Relaxed crystal structures

Li2PdPb (F-43m), relaxed in r2SCAN:
{"group": "F-43m", "cell": {"a": 6.472}, "sites": [["Li", "4a", 0, 0, 0], ["Li", "4c", 0.25, 0.25, 0.25], ["Pd", "4b", 0.5, 0.5, 0.5], ["Pb", "4d", 0.75, 0.75, 0.75]]}

LiPd2Pb (Fm-3m), relaxed in r2SCAN:
{"group": "Fm-3m", "cell": {"a": 6.432}, "sites": [["Li", "4b", 0.5, 0.5, 0.5], ["Pd", "8c", 0.25, 0.25, 0.25], ["Pb", "4a", 0, 0, 0]]}

LiZr2Pb (Fm-3m), relaxed in r2SCAN:
{"group": "Fm-3m", "cell": {"a": 6.994}, "sites": [["Li", "4b", 0.5, 0.5, 0.5], ["Zr", "8c", 0.25, 0.25, 0.25], ["Pb", "4a", 0, 0, 0]]}

LiZr2Pb (F-43m), relaxed in r2SCAN:
{"group": "F-43m", "cell": {"a": 7.128}, "sites": [["Zr", "4a", 0, 0, 0], ["Zr", "4c", 0.25, 0.25, 0.25], ["Li", "4b", 0.5, 0.5, 0.5], ["Pb", "4d", 0.75, 0.75, 0.75]]}

LiSc2Pb (I4/mmm), relaxed in r2SCAN:
{"group": "I4/mmm", "cell": {"a": 4.623, "c": 8.23}, "sites": [["Li", "2a", 0, 0, 0], ["Sc", "4d", 0, 0.5, 0.25], ["Pb", "2b", 0, 0, 0.5]]}

LiRh2Pb (Fm-3m), relaxed in PBEsol:
{"group": "Fm-3m", "cell": {"a": 6.234}, "sites": [["Li", "4b", 0.5, 0.5, 0.5], ["Rh", "8c", 0.25, 0.25, 0.25], ["Pb", "4a", 0, 0, 0]]}

LiLa2Pb (Fm-3m), relaxed in PBEsol:
{"group": "Fm-3m", "cell": {"a": 7.767}, "sites": [["Li", "4b", 0.5, 0.5, 0.5], ["La", "8c", 0.25, 0.25, 0.25], ["Pb", "4a", 0, 0, 0]]}

Li3Pb (Fm-3m), relaxed in r2SCAN:
{"group": "Fm-3m", "cell": {"a": 6.665}, "sites": [["Li", "4b", 0.5, 0.5, 0.5], ["Li", "8c", 0.25, 0.25, 0.25], ["Pb", "4a", 0, 0, 0]]}

LiPbSn2 (P4/mmm), relaxed in r2SCAN:
{"group": "P4/mmm", "cell": {"a": 4.557, "c": 4.945}, "sites": [["Li", "1a", 0, 0, 0], ["Pb", "1c", 0.5, 0.5, 0], ["Sn", "2e", 0, 0.5, 0.5]]}

LiPbBi2 (P4/mmm), relaxed in r2SCAN:
{"group": "P4/mmm", "cell": {"a": 4.945, "c": 4.703}, "sites": [["Li", "1a", 0, 0, 0], ["Pb", "1c", 0.5, 0.5, 0], ["Bi", "2e", 0, 0.5, 0.5]]}

LiTlPb2 (P4/mmm), relaxed in r2SCAN:
{"group": "P4/mmm", "cell": {"a": 4.766, "c": 4.799}, "sites": [["Li", "1a", 0, 0, 0], ["Tl", "1c", 0.5, 0.5, 0], ["Pb", "2e", 0, 0.5, 0.5]]}
